Relaxed crystal structures

MnVO4 (I41md), relaxed in HSE06:
{"group": "I4_1md", "cell": {"a": 6.222, "c": 5.821}, "sites": [["Mn", "4a", 0, 0, 0], ["V", "4a", 0, 0, 0.5014], ["O", "8b", 0, 0.3059, 1.0011], ["O", "8b", 0, 0.3011, 0.4896]]}

Mn2VO6 (P1), relaxed in r2SCAN+U:
{"group": "P1", "cell": {"a": 4.375, "b": 4.782, "c": 4.787, "alpha": 118.07, "beta": 92.42, "gamma": 92.32}, "sites": [["Mn", "1a", 0, 0, 0], ["Mn", "1a", 0.4924, 0.3339, 0.6699], ["V", "1a", 0.504, 0.6616, 0.343], ["O", "1a", 0.2581, 0.3392, 0.9932], ["O", "1a", 0.2613, 0.9945, 0.3342], ["O", "1a", 0.2658, 0.6359, 0.6272], ["O", "1a", 0.7294, 0.6724, 0.0133], ["O", "1a", 0.7298, 0.3766, 0.3696], ["O", "1a", 0.7347, 0.012, 0.6662]]}
